Relaxed structures from a DFT study of a Si dangling bond (backed by three C) near the interface of SiO2 on the polar faces of 4H-SiC

They can include metastable forms and reference structures, such as a clean host or a free molecule. Learned potentials proposed many of the starting structures, and made any amorphous part.

A periodic cell (C182H15O126Si240, net moment 1 μB), relaxed in HSE06:
563
Lattice="10.6704 11.089 0 -11.524 11.089 0 -0.8096 0.6209 25.9901" pbc="T T T"
C 4.057 4.634 0.511
C 3.631 15.721 0.514
C 3.166 7.625 0.638
C 2.739 18.712 0.637
C 0.969 5.3 0.735
C -4.944 6.862 0.714
C 6.153 6.862 0.714
C -2.826 9.032 0.712
C 8.271 9.031 0.713
C -3.561 12.135 0.745
C 7.536 12.136 0.744
C -6.59 12.723 0.66
C 4.508 12.721 0.659
C 0.542 16.388 0.735
C 1.886 2.381 0.774
C -1.083 3.052 0.803
C -1.914 6.068 0.816
C 0.181 8.29 0.817
C -5.793 9.817 0.793
C 5.305 9.817 0.793
C -8.78 10.561 0.773
C 2.317 10.561 0.774
C -0.674 11.203 0.781
C 10.423 11.203 0.78
C 1.46 13.469 0.775
C -1.51 14.14 0.805
C -4.493 14.979 0.79
C 6.605 14.979 0.791
C -2.34 17.156 0.816
C -0.245 19.378 0.816
Si 2.75 5.852 1.181
Si -7.898 13.987 1.244
Si 3.2 13.985 1.245
Si 2.324 16.94 1.181
Si -6.224 8.086 1.342
Si 4.874 8.086 1.342
Si -4.065 10.327 1.284
Si 7.033 10.327 1.283
Si -5.79 16.218 1.302
Si 5.308 16.218 1.304
Si 0.606 3.579 1.398
Si -2.361 4.32 1.402
Si -0.227 6.585 1.448
Si -3.245 7.322 1.358
Si 1.893 8.819 1.356
Si -1.118 9.5 1.388
Si -7.064 11.043 1.373
Si 4.034 11.043 1.373
Si -10.066 11.751 1.394
Si 1.032 11.75 1.395
Si -4.928 13.264 1.363
Si 6.169 13.265 1.363
Si 0.18 14.668 1.399
Si -2.788 15.409 1.402
Si -0.654 17.673 1.447
Si -3.672 18.411 1.358
Si 1.467 19.907 1.355
Si -1.544 20.589 1.387
Si -1.892 12.454 1.512
Si 9.205 12.454 1.511
C 2.75 5.843 3.132
C 2.324 16.931 3.132
C -3.222 7.319 3.24
C -6.221 8.072 3.224
C 4.877 8.072 3.224
C 1.905 8.805 3.241
C -4.063 10.312 3.2
C 7.034 10.313 3.199
C -7.062 11.036 3.25
C -4.93 13.24 3.246
C 6.167 13.24 3.246
C -7.904 13.987 3.17
C 3.194 13.986 3.17
C -5.798 16.2 3.202
C 5.3 16.2 3.203
C -3.649 18.408 3.239
C 1.478 19.894 3.24
C 0.619 3.609 3.274
C -2.362 4.357 3.272
C -0.222 6.572 3.299
C -1.099 9.521 3.268
C 4.035 11.036 3.25
C -10.056 11.757 3.271
C 1.041 11.756 3.272
C -1.922 12.476 3.344
C 9.175 12.477 3.343
C 0.192 14.697 3.274
C -2.789 15.446 3.272
C -0.648 17.66 3.298
C -1.525 20.61 3.267
Si 2.341 4.126 3.828
Si 4.447 6.341 3.828
Si -4.506 8.572 3.841
Si 6.591 8.572 3.84
Si -6.215 14.476 3.849
Si 4.882 14.476 3.849
Si 1.915 15.214 3.828
Si 4.021 17.43 3.829
Si 0.21 1.895 3.929
Si -0.652 4.844 3.899
Si -3.661 5.595 3.86
Si 1.497 7.072 3.857
Si -1.517 7.804 3.895
Si -7.491 9.307 3.871
Si 3.606 9.307 3.872
Si 0.618 10.025 3.888
Si -2.372 10.75 3.907
Si 8.725 10.75 3.905
Si -5.353 11.518 3.868
Si 5.744 11.518 3.868
Si -8.339 12.268 3.863
Si 2.758 12.268 3.863
Si -0.216 12.984 3.929
Si -3.226 13.722 3.897
Si 7.871 13.723 3.897
Si -1.079 15.933 3.899
Si -4.088 16.684 3.858
Si 1.07 18.16 3.857
Si -1.943 18.893 3.893
Si 0.191 21.114 3.886
C 2.344 4.125 5.737
C -3.655 5.596 5.75
C 4.453 6.343 5.731
C -4.507 8.565 5.739
C 6.59 8.566 5.737
C -6.211 14.469 5.747
C 4.886 14.47 5.748
C 1.917 15.215 5.737
C -4.082 16.685 5.748
C 4.027 17.433 5.731
C 0.202 1.897 5.8
C -0.654 4.85 5.776
C 1.494 7.073 5.751
C -1.512 7.807 5.775
C -7.489 9.304 5.763
C 3.607 9.304 5.764
C 0.621 10.029 5.78
C -2.373 10.754 5.785
C 8.724 10.754 5.783
C -5.354 11.505 5.758
C 5.743 11.506 5.758
C -8.339 12.262 5.763
C 2.757 12.262 5.764
C -0.226 12.986 5.801
C -3.227 13.721 5.775
C 7.87 13.722 5.775
C -1.081 15.938 5.775
C 1.068 18.162 5.75
C -1.939 18.896 5.773
C 0.195 21.118 5.778
Si 0.642 3.629 6.384
Si -2.369 4.362 6.376
Si 2.763 5.844 6.385
Si -0.215 6.579 6.375
Si -3.232 7.328 6.366
Si -6.212 8.067 6.373
Si 4.885 8.067 6.372
Si 1.908 8.798 6.393
Si -1.086 9.531 6.404
Si -4.082 10.277 6.4
Si 7.015 10.277 6.397
Si -7.06 11.026 6.393
Si 4.037 11.027 6.393
Si -10.041 11.757 6.405
Si 1.056 11.757 6.407
Si -1.945 12.484 6.389
Si 9.153 12.484 6.388
Si -4.938 13.226 6.38
Si 6.159 13.227 6.38
Si -7.91 13.981 6.388
Si 3.187 13.982 6.389
Si 0.215 14.718 6.383
Si -2.796 15.45 6.375
Si -5.794 16.2 6.361
Si 5.303 16.201 6.363
Si 2.337 16.933 6.385
Si -0.642 17.667 6.372
Si -3.66 18.417 6.363
Si 1.482 19.887 6.391
Si -1.513 20.62 6.401
C -0.209 6.583 8.249
C -3.233 7.334 8.241
C -5.796 16.202 8.242
C 5.301 16.203 8.244
C -0.637 17.672 8.246
C -3.661 18.423 8.237
C 0.647 3.63 8.26
C -2.364 4.36 8.252
C 2.761 5.842 8.281
C -6.209 8.065 8.267
C 4.888 8.065 8.265
C -9.188 8.797 8.28
C 1.908 8.798 8.282
C -1.084 9.535 8.287
C -4.081 10.28 8.29
C 7.016 10.281 8.286
C -7.061 11.021 8.287
C 4.036 11.023 8.287
C -10.043 11.759 8.293
C 1.054 11.76 8.294
C -1.946 12.48 8.26
C 9.152 12.481 8.258
C -4.942 13.215 8.26
C 6.156 13.217 8.26
C -7.909 13.974 8.284
C 3.188 13.976 8.286
C 0.22 14.718 8.259
C -2.791 15.447 8.251
C 2.334 16.932 8.28
C -1.511 20.625 8.283
Si -1.055 3.106 8.849
Si -1.93 6.117 8.829
Si -1.481 14.195 8.849
Si -4.531 14.947 8.834
Si 6.567 14.949 8.836
Si -2.359 17.205 8.824
Si 1.055 5.347 8.914
Si -4.93 6.832 8.89
Si -7.906 7.566 8.916
Si 3.191 7.566 8.917
Si 0.201 8.301 8.906
Si -2.799 9.047 8.906
Si -5.787 9.784 8.923
Si 5.31 9.785 8.92
Si -8.763 10.523 8.916
Si 2.334 10.523 8.917
Si -11.759 11.267 8.907
Si -0.662 11.267 8.91
Si -3.648 12.008 8.918
Si 7.449 12.008 8.915
Si -6.639 12.741 8.94
Si 4.458 12.743 8.939
Si -9.612 13.49 8.924
Si 1.485 13.491 8.925
Si -7.487 15.696 8.915
Si 3.609 15.698 8.918
Si 0.628 16.436 8.911
Si -5.358 17.921 8.887
Si -0.227 19.39 8.901
Si -3.226 20.136 8.902
C -1.042 3.093 10.707
C -1.927 6.123 10.677
C -1.468 14.182 10.708
C -4.538 14.936 10.683
C 6.561 14.939 10.685
C -2.359 17.21 10.67
C 1.055 5.342 10.823
C -4.927 6.831 10.786
C -7.901 7.568 10.82
C 3.196 7.568 10.82
C 0.197 8.295 10.797
C -2.799 9.046 10.8
C -5.786 9.784 10.826
C 5.311 9.786 10.821
C -8.767 10.524 10.802
C 2.33 10.524 10.803
C -11.763 11.274 10.796
C -0.666 11.274 10.8
C -3.644 12.013 10.827
C 7.453 12.013 10.822
C -9.614 13.498 10.827
C 1.484 13.499 10.829
C -7.481 15.695 10.816
C 3.614 15.699 10.822
C 0.627 16.432 10.818
C -5.357 17.92 10.782
C -0.231 19.384 10.789
C -3.227 20.134 10.794
C -6.641 12.738 10.866
C 4.456 12.742 10.864
Si -2.36 4.356 11.092
Si -2.789 15.443 11.089
Si -5.323 5.094 11.387
Si 2.77 5.842 11.448
Si -0.247 6.562 11.411
Si -3.21 7.299 11.39
Si -9.198 8.799 11.416
Si 1.9 8.796 11.422
Si -1.081 9.543 11.399
Si -4.076 10.281 11.44
Si 7.022 10.281 11.435
Si -10.05 11.764 11.405
Si 1.047 11.764 11.407
Si 6.181 13.255 11.446
Si -5.75 16.181 11.384
Si -0.683 17.65 11.395
Si -3.64 18.388 11.384
Si -1.509 20.631 11.392
Si -1.509 1.426 11.45
Si 0.605 3.62 11.454
Si -6.193 8.06 11.463
Si 4.903 8.063 11.459
Si -7.073 10.998 11.479
Si 4.024 11.002 11.475
Si -1.935 12.515 11.454
Si -4.918 13.255 11.451
Si -7.92 13.989 11.496
Si 3.176 13.992 11.498
Si 0.179 14.711 11.455
Si 2.34 16.933 11.452
C -2.352 4.34 12.815
C -2.782 15.426 12.811
C -5.276 5.082 13.265
C 2.804 5.844 13.346
C -0.275 6.529 13.327
C -3.19 7.268 13.285
C -9.218 8.795 13.289
C 1.885 8.801 13.3
C -1.078 9.556 13.267
C -4.076 10.281 13.328
C 7.021 10.281 13.321
C -10.047 11.765 13.26
C 1.051 11.767 13.263
C -5.702 16.169 13.262
C -0.711 17.62 13.294
C -3.622 18.357 13.277
C -1.507 20.646 13.259
C -1.514 1.451 13.424
C 0.565 3.623 13.402
C -6.176 8.054 13.404
C 4.92 8.061 13.396
C -7.077 10.978 13.402
C 4.023 10.988 13.393
C -1.941 12.541 13.428
C -4.904 13.27 13.385
C 6.197 13.269 13.376
C 0.138 14.715 13.406
C 2.359 16.948 13.355
C -7.94 14.005 13.454
C 3.157 14.013 13.459
Si -0.9 4.787 13.85
Si -3.455 5.435 13.79
Si -1.329 15.881 13.84
Si -3.883 16.525 13.785
Si -1.928 18.903 13.841
Si -2.74 2.88 13.868
Si -6.54 6.297 13.918
Si 4.566 6.302 13.909
Si 1.453 7.062 13.892
Si -1.496 7.815 13.856
Si -10.479 10.044 13.878
Si 0.62 10.047 13.886
Si -2.367 10.775 13.929
Si 8.73 10.774 13.923
Si -3.168 13.971 13.871
Si 0.995 18.16 13.891
Si 0.225 1.871 13.987
Si 2.25 4.187 14.029
Si -4.431 8.526 13.958
Si 6.665 8.527 13.952
Si -7.541 9.213 14.031
Si 3.563 9.23 14.026
Si -5.355 11.52 13.965
Si 5.745 11.522 13.957
Si -8.363 12.233 13.958
Si 2.735 12.239 13.958
Si -0.202 12.963 13.989
Si -6.18 14.508 13.961
Si 4.924 14.505 13.956
Si 1.819 15.287 14.038
C -2.377 4.398 15.132
C -2.804 15.496 15.128
H 0.835 18.232 15.338
O -6.306 6.159 15.546
O 4.815 6.195 15.535
O -1.559 7.949 15.484
O -10.43 10.211 15.522
O 0.668 10.217 15.529
O -1.987 19.033 15.471
O 0.421 1.654 15.646
O 1.986 4.458 15.643
O -4.107 8.563 15.588
O 6.989 8.562 15.581
O -7.774 8.936 15.648
O 3.339 8.998 15.648
O -2.365 10.514 15.56
O 8.734 10.512 15.553
O -5.467 11.539 15.58
O 5.634 11.538 15.571
O -8.577 12.115 15.587
O 2.522 12.121 15.586
O -0.002 12.749 15.649
O -6.048 14.738 15.594
O 5.088 14.718 15.585
O 1.558 15.576 15.653
Si -2.615 9.006 16.128
Si -3.04 20.091 16.118
H -2.396 4.435 16.217
Si -10.002 11.63 16.212
Si 1.1 11.637 16.215
H -2.821 15.538 16.212
Si -6.351 16.037 16.513
Si 4.753 15.999 16.513
O 2.347 6.793 16.925
H -0.717 1.768 17.08
Si 2.364 5.178 17.05
Si -8.028 8.246 17.109
Si 3.033 8.262 17.073
Si -5.315 11.846 17.143
Si 5.768 11.828 17.138
H -1.138 12.854 17.082
Si 1.968 16.223 17.089
O 2.015 17.837 17.086
O 7.006 12.841 17.337
O -4.088 12.875 17.324
O 3.445 15.652 17.394
O -7.67 15.757 17.4
O -5.259 16.374 17.648
O -4.84 5.275 17.653
O -2.362 8.948 17.696
O -6.651 12.553 17.741
O 4.439 12.555 17.727
O -2.789 20.035 17.686
O -6.574 8.197 17.798
O 4.471 8.152 17.797
O 6.006 10.383 17.842
O -9.888 11.487 17.813
O 1.218 11.498 17.816
O -1.093 1.554 17.942
O -5.038 10.415 17.859
O -1.52 12.637 17.941
O 2.045 9.094 18.049
O -9.029 9.093 18.057
O 1.487 4.656 18.306
O 1.077 15.679 18.324
Si 8.164 13.241 18.387
Si -2.927 13.252 18.381
O -2.41 3.775 18.515
O -2.815 14.873 18.507
Si 5.53 9.042 18.621
Si -5.535 9.085 18.641
O -2.181 6.479 18.707
O -2.59 17.574 18.714
Si -2.726 7.989 18.939
Si -9.64 10.313 18.93
Si 1.462 10.321 18.931
Si -3.163 19.077 18.927
O -4.777 19.144 19.009
O -4.335 8.089 19.057
Si -7.003 13.323 19.125
Si 4.11 13.3 19.131
Si -5.244 5.032 19.245
O -8.561 13.735 19.22
Si -5.66 16.136 19.24
O 2.551 13.69 19.276
O -6.069 14.586 19.394
O 5.038 14.567 19.41
Si -2.431 5.073 19.485
Si -2.841 16.164 19.485
Si 1.869 3.755 19.615
Si 1.45 14.799 19.648
O -0.38 21.092 19.642
O 0.056 10.029 19.657
H -6.701 17.039 19.721
H 4.374 17.017 19.712
O 7.745 12.542 19.784
O -3.359 12.556 19.777
O 4.841 9.532 19.984
O -6.255 9.586 19.982
O -3.905 5.228 20.133
O 2.503 10.651 20.149
O -4.318 16.313 20.129
O 0.515 3.047 20.152
O -8.615 10.658 20.158
O 0.092 14.101 20.182
O -2.052 8.586 20.263
O 4.529 12.236 20.262
O -6.623 12.281 20.288
O -2.52 19.696 20.258
O -1.34 4.86 20.649
O -1.752 15.941 20.648
Si -7.068 10.785 20.667
Si 4.052 10.754 20.659
Si -1.016 9.689 20.816
Si -1.452 20.771 20.808
O 2.43 4.679 20.852
O 2.005 15.741 20.874
Si -0.519 3.611 21.275
O -1.867 10.973 21.308
O 9.249 10.977 21.317
Si -2.859 12.254 21.276
Si 8.251 12.254 21.282
Si -0.948 14.687 21.289
O -1.544 2.46 21.726
O -1.986 13.546 21.733
O 1.055 6.707 21.762
O 0.63 17.78 21.765
O -0.246 9.017 22.073
O -0.68 20.086 22.057
Si 1.657 5.253 22.163
O -6.594 10.698 22.215
O 4.524 10.682 22.208
O -4.186 12.031 22.2
O 6.926 12.032 22.21
Si 1.227 16.327 22.176
O 0.417 4.223 22.468
O -0.017 15.302 22.484
Si 0.195 7.639 22.766
Si -0.232 18.717 22.761
Si -5.481 11.532 23.062
Si 5.625 11.528 23.061
O -1.12 6.791 23.226
O -1.548 17.873 23.224
O 2.539 5.494 23.499
O 2.106 16.575 23.512
O -6.299 12.66 23.85
O 4.793 12.653 23.839
O 1.147 7.923 24.049
O 0.719 19.012 24.044
O -2.263 4.462 24.129
O -2.693 15.55 24.131
O -7.407 14.789 24.243
O 3.699 14.788 24.245
O -1.342 2.033 24.338
O -6.025 5.996 24.326
O -7.165 8.187 24.287
O -4.424 8.247 24.306
O 3.933 8.188 24.288
O -4.935 10.648 24.287
O 6.165 10.651 24.293
O -1.765 13.123 24.34
O -6.452 17.085 24.326
O -4.85 19.337 24.306
O -8.719 10.118 24.353
O 2.38 10.12 24.353
O -2.389 10.382 24.36
O -11.099 11.251 24.354
O -0.002 11.25 24.356
O -8.896 12.672 24.386
O 2.2 12.674 24.387
O -2.814 21.468 24.36
Si -1.503 5.877 24.494
Si -1.931 16.964 24.495
Si -7.848 16.264 24.613
Si 3.252 16.261 24.618
Si -5.783 7.516 24.838
Si 5.315 7.517 24.838
Si -8.661 8.564 24.778
Si 2.438 8.566 24.78
Si -3.787 9.678 24.848
Si 7.312 9.677 24.849
Si -7.444 13.294 24.766
Si 3.655 13.291 24.764
Si -9.599 11.324 24.922
Si 1.498 11.325 24.923
Si -1.466 11.631 24.909
Si 9.631 11.631 24.908
Si -2.3 3.123 25.071
Si -2.726 14.211 25.072
O -0.097 5.667 25.314
O -0.524 16.755 25.314
O -2.54 6.765 25.375
O -4.074 13.23 25.361
O 7.02 13.234 25.359
O -2.967 17.853 25.375
H 0.994 3.01 25.67
H -0.647 8.865 25.713
H -6.631 10.449 25.691
H 4.465 10.449 25.691
H 0.567 14.098 25.671
H -5.272 15.586 25.686
H 5.825 15.587 25.687
H -1.074 19.954 25.712
